Relaxed structures: In0.125Ga0.875N/In0.125Al0.875N on GaN(0001)

Each layer is strained to the substrate's lattice, and an alloy is one quasirandom cell.

A superlattice of the two layers (Al21Ga21In6N48), relaxed in r2SCAN:
96
Lattice="6.364 0 0 -3.182 5.5114 0 0 0 31.006" pbc="T T T"
N 0 1.698 0.628
N 3.182 1.828 0.672
N -1.699 4.639 0.65
N 1.699 4.639 0.65
Ga 1.585 0.905 1.346
Ga 4.78 0.905 1.346
In 0 3.655 1.347
Ga 3.182 3.665 1.353
N 1.588 0.913 3.323
N 4.776 0.913 3.323
N 3.182 3.667 3.318
N 0 3.666 3.477
Ga 0 1.816 4.016
Ga 3.182 1.833 3.961
Ga -1.608 4.593 3.998
Ga 1.608 4.593 3.998
N 3.182 1.844 5.919
N 0 1.829 5.982
N -1.606 4.593 5.95
N 1.606 4.593 5.95
Ga 1.611 0.914 6.578
Ga 4.753 0.914 6.578
Ga 0 3.692 6.57
Ga 3.182 3.667 6.604
N 1.69 0.876 8.514
N 4.674 0.876 8.514
N 0 3.787 8.527
N 3.182 3.669 8.575
Ga 3.182 1.832 9.231
Ga -1.595 4.609 9.203
Ga 1.594 4.609 9.203
In 0 1.834 9.25
N 3.182 1.841 11.223
N -1.678 4.655 11.164
N 1.678 4.655 11.164
N 0 1.749 11.36
Ga 1.605 0.914 11.914
Ga 4.759 0.914 11.914
Ga 3.182 3.686 11.862
In 0 3.72 11.989
N 1.61 0.912 13.884
N 4.754 0.912 13.884
N 3.182 3.667 13.852
N 0 3.676 14.121
Ga 0 1.785 14.554
Ga 3.182 1.84 14.562
Ga -1.634 4.611 14.578
Ga 1.634 4.611 14.578
N 0 1.672 16.5
N -1.731 4.671 16.515
N 1.731 4.671 16.515
N 3.182 1.838 16.565
Al 1.579 0.913 17.15
Al 4.785 0.913 17.15
In 0 3.668 17.127
Al 3.182 3.683 17.152
N 1.586 0.92 19.062
N 4.778 0.92 19.062
N 3.182 3.677 19.052
N 0 3.673 19.26
Al 3.182 1.843 19.637
Al 0 1.824 19.709
Al -1.609 4.6 19.687
Al 1.609 4.6 19.687
N 3.182 1.85 21.525
N 0 1.829 21.607
N -1.611 4.6 21.567
N 1.611 4.6 21.567
Al 1.617 0.915 22.134
Al 4.747 0.915 22.134
Al 0 3.704 22.123
Al 3.182 3.671 22.157
N 1.728 0.86 23.998
N 4.636 0.86 23.998
N 0 3.827 24.019
N 3.182 3.666 24.061
Al -1.598 4.615 24.634
Al 1.598 4.615 24.634
In 0 1.829 24.67
Al 3.182 1.83 24.673
N -1.717 4.676 26.528
N 1.717 4.676 26.528
N 3.182 1.837 26.609
N 0 1.701 26.778
Al 3.182 3.688 27.192
Al 1.603 0.905 27.253
Al 4.761 0.905 27.253
In 0 3.724 27.281
N 3.182 3.662 29.121
N 1.612 0.896 29.157
N 4.752 0.896 29.157
N 0 3.667 29.403
Al 0 1.781 29.759
Al 3.182 1.827 29.756
Al -1.624 4.596 29.793
Al 1.624 4.596 29.793
